Relaxed structures: Pnma BaCO3(101) on P63mc GaN(11-20)

1 cell of BaCO3(101) on 2 of GaN(11-20), with [010] along [0001]; the film is strained by +1.1% and −2.6% in the plane and +2.0% along its normal. The learned potential PET-MAD placed the film on the substrate, for up to three pairs of terminations. DFT then relaxed up to 6 Å on each side of the interface, with the rest of the substrate held and the rest of the film rigid, and the same atoms of each slab alone.

The interface (16 Ba, 16 C, 48 Ga, 48 N and 48 O atoms), relaxed in r2SCAN+rVV10:
176
Lattice="5.1828 0 0 0 11.0241 0 0 0 53.76" pbc="T T F"
N 3.25 0.934 7.338
N 0.658 4.575 7.338
N 3.25 6.446 7.338
N 0.658 10.087 7.338
Ga 5.057 0.725 7.566
Ga 2.465 4.783 7.564
Ga 5.057 6.237 7.566
Ga 2.465 10.295 7.564
N 0.642 1.835 8.925
Ga 2.592 1.857 8.887
N 3.233 3.675 8.925
Ga 5.181 3.653 8.886
N 0.642 7.347 8.925
Ga 2.592 7.369 8.887
N 3.233 9.187 8.925
Ga 5.181 9.165 8.886
N 3.223 0.927 10.514
Ga 5.177 0.911 10.542
N 0.632 4.583 10.514
Ga 2.586 4.6 10.542
N 3.223 6.439 10.514
Ga 5.177 6.424 10.542
N 0.632 10.095 10.514
Ga 2.586 10.112 10.542
N 0.639 1.837 12.109
Ga 2.591 1.837 12.109
Ga 0 3.675 12.109
N 3.23 3.675 12.109
N 0.639 7.349 12.109
Ga 2.591 7.349 12.109
Ga 0 9.187 12.109
N 3.23 9.187 12.109
Ga 0 0.919 13.7
N 3.23 0.919 13.7
N 0.639 4.593 13.7
Ga 2.591 4.593 13.7
Ga 0 6.431 13.7
N 3.23 6.431 13.7
N 0.639 10.105 13.7
Ga 2.591 10.105 13.7
N 0.639 1.837 15.291
Ga 2.591 1.837 15.291
Ga 0 3.675 15.291
N 3.23 3.675 15.291
N 0.639 7.349 15.291
Ga 2.591 7.349 15.291
Ga 0 9.187 15.291
N 3.23 9.187 15.291
Ga 0 0.919 16.883
N 3.23 0.919 16.883
N 0.639 4.593 16.883
Ga 2.591 4.593 16.883
Ga 0 6.431 16.883
N 3.23 6.431 16.883
N 0.639 10.105 16.883
Ga 2.591 10.105 16.883
N 0.639 1.837 18.474
Ga 2.591 1.837 18.474
Ga 0 3.675 18.474
N 3.23 3.675 18.474
N 0.639 7.349 18.474
Ga 2.591 7.349 18.474
Ga 0 9.187 18.474
N 3.23 9.187 18.474
Ga 0.002 0.916 20.061
N 3.233 0.914 20.057
N 0.636 4.589 20.069
Ga 2.588 4.592 20.063
Ga 0.007 6.426 20.066
N 3.237 6.427 20.053
N 0.643 10.104 20.064
Ga 2.595 10.104 20.065
N 0.632 1.83 21.645
Ga 2.584 1.85 21.617
N 3.218 3.684 21.645
Ga 2.603 7.358 21.619
Ga 5.17 3.673 21.668
N 0.651 7.342 21.653
Ga 0.013 9.182 21.653
N 3.241 9.197 21.652
N 3.263 6.434 23.226
N 3.22 0.925 23.25
Ga 5.173 0.923 23.259
N 0.627 4.57 23.272
Ga 2.576 4.619 23.275
Ga 0.031 6.392 23.271
N 0.668 10.113 23.258
Ga 2.619 10.122 23.278
Ga 2.377 2.09 24.536
Ga 2.522 7.55 24.577
Ga 0.007 9.021 24.708
N 0.581 1.837 24.826
Ga 5.061 3.622 24.827
N 3.195 3.701 24.811
N 0.707 7.28 24.825
N 3.326 9.214 24.835
O 0.389 4.448 26.542
O 0.669 9.477 26.569
Ba 4.388 0.532 26.866
C 1.721 9.941 27.228
O 1.846 0.187 27.343
O 4.275 2.935 27.585
C 5.073 3.926 27.629
Ba 0.371 6.995 27.758
O 2.489 9.13 27.809
O 2.909 6.281 28.655
O 0.199 4.453 28.755
O 5.064 0.082 29.569
Ba 2.641 3.67 29.609
C 2.89 7.194 29.567
O 3.975 7.801 29.9
O 1.775 7.528 30.121
C 5.123 1.123 30.333
Ba 2.558 10.26 30.395
O 1.081 1.613 30.678
O 4.032 1.641 30.789
O 3.748 4.919 31.723
O 1.516 4.85 31.801
C 2.63 5.357 32.195
Ba 0.037 7.213 32.185
O 1.161 9.828 32.666
O 4.101 9.828 32.662
Ba 0.037 2.922 33.047
O 2.627 6.303 33.067
C 0.039 10.295 33.094
O 2.627 2.589 33.872
O 0.038 0.184 34.009
C 2.628 3.502 34.787
O 0.034 7.497 34.813
Ba 2.629 10.865 34.84
O 1.506 3.969 35.217
O 3.75 3.965 35.22
Ba 2.629 6.58 35.697
C 0.037 8.439 35.689
O 1.161 8.888 36.137
O 4.096 8.889 36.139
O 1.506 1.256 36.981
O 3.755 1.258 36.983
C 2.63 1.709 37.429
Ba 0.037 3.566 37.419
O 1.161 6.18 37.9
O 4.101 6.181 37.896
O 2.627 2.656 38.301
C 0.039 6.647 38.328
Ba 0.037 10.299 38.28
O 2.627 9.966 39.106
O 0.038 7.561 39.242
O 0.034 3.85 40.046
C 2.628 10.879 40.02
Ba 2.629 7.217 40.074
O 1.506 0.322 40.451
O 3.75 0.317 40.453
Ba 2.629 2.933 40.93
C 0.037 4.791 40.923
O 1.161 5.241 41.37
O 4.096 5.242 41.372
O 1.517 8.526 42.296
O 3.745 8.523 42.302
C 2.631 9.043 42.671
Ba 0.039 10.855 42.661
O 1.154 2.404 43.172
O 4.11 2.406 43.169
O 2.63 10.127 43.382
C 0.041 2.924 43.555
Ba 0.038 6.595 43.652
O 0.041 3.929 44.361
O 2.634 6.025 44.75
Ba 2.632 3.41 45.24
C 2.634 7.205 45.319
O 0.037 10.856 45.435
O 1.52 7.787 45.558
O 3.745 7.782 45.575
Ba 2.63 10.203 46.013
C 0.038 0.984 46.064
O 1.16 1.514 46.363
O 4.098 1.513 46.367

The strained slab of Pnma BaCO3(101) alone (16 Ba, 16 C and 48 O atoms), relaxed in r2SCAN+rVV10:
80
Lattice="5.1828 0 0 0 11.0241 0 0 0 33.6" pbc="T T F"
O 1.538 8.635 7.005
O 3.784 8.631 7.013
C 2.661 9.163 7.31
Ba 0.069 10.972 7.323
O 1.187 2.364 7.793
O 4.142 2.376 7.777
O 2.661 10.32 7.931
C 0.074 2.945 8.049
Ba 0.074 6.724 8.116
O 0.076 4.109 8.646
O 2.665 6.21 9.002
Ba 2.667 3.544 9.713
C 2.666 7.217 9.805
O 0.076 0.022 9.954
O 1.55 7.739 10.184
O 3.781 7.734 10.189
C 0.077 1.099 10.678
Ba 2.668 10.315 10.689
O 1.191 1.611 11.059
O 4.145 1.616 11.053
O 1.553 4.898 11.99
O 3.79 4.899 11.994
C 2.671 5.361 12.434
Ba 0.078 7.217 12.424
O 1.202 9.831 12.905
O 4.142 9.832 12.901
Ba 0.077 2.926 13.285
O 2.668 6.307 13.306
C 0.08 10.298 13.333
O 2.668 2.593 14.111
O 0.078 0.188 14.247
C 2.669 3.506 15.025
O 0.075 7.501 15.051
Ba 2.67 10.869 15.079
O 1.547 3.973 15.456
O 3.791 3.968 15.459
Ba 2.67 6.584 15.935
C 0.077 8.442 15.928
O 1.202 8.892 16.375
O 4.136 8.893 16.378
O 1.547 1.26 17.22
O 3.796 1.262 17.222
C 2.671 1.713 17.667
Ba 0.078 3.569 17.657
O 1.202 6.184 18.138
O 4.142 6.185 18.134
O 2.668 2.66 18.539
Ba 0.077 10.302 18.519
C 0.08 6.651 18.567
O 2.668 9.97 19.344
O 0.078 7.565 19.481
O 0.075 3.853 20.285
Ba 2.67 7.221 20.312
C 2.669 10.883 20.259
O 1.547 0.325 20.689
O 3.791 0.321 20.692
Ba 2.67 2.936 21.169
C 0.077 4.795 21.162
O 1.202 5.245 21.609
O 4.136 5.246 21.611
O 1.557 8.53 22.535
O 3.785 8.527 22.541
C 2.672 9.047 22.91
Ba 0.08 10.859 22.9
O 1.195 2.408 23.411
O 4.151 2.41 23.408
O 2.671 10.131 23.621
C 0.082 2.928 23.794
Ba 0.079 6.598 23.891
O 0.082 3.933 24.6
O 2.675 6.029 24.988
Ba 2.673 3.414 25.479
C 2.674 7.209 25.558
O 0.078 10.86 25.674
O 1.561 7.791 25.796
O 3.786 7.786 25.814
C 0.078 0.988 26.302
Ba 2.671 10.207 26.251
O 1.201 1.518 26.601
O 4.139 1.516 26.606
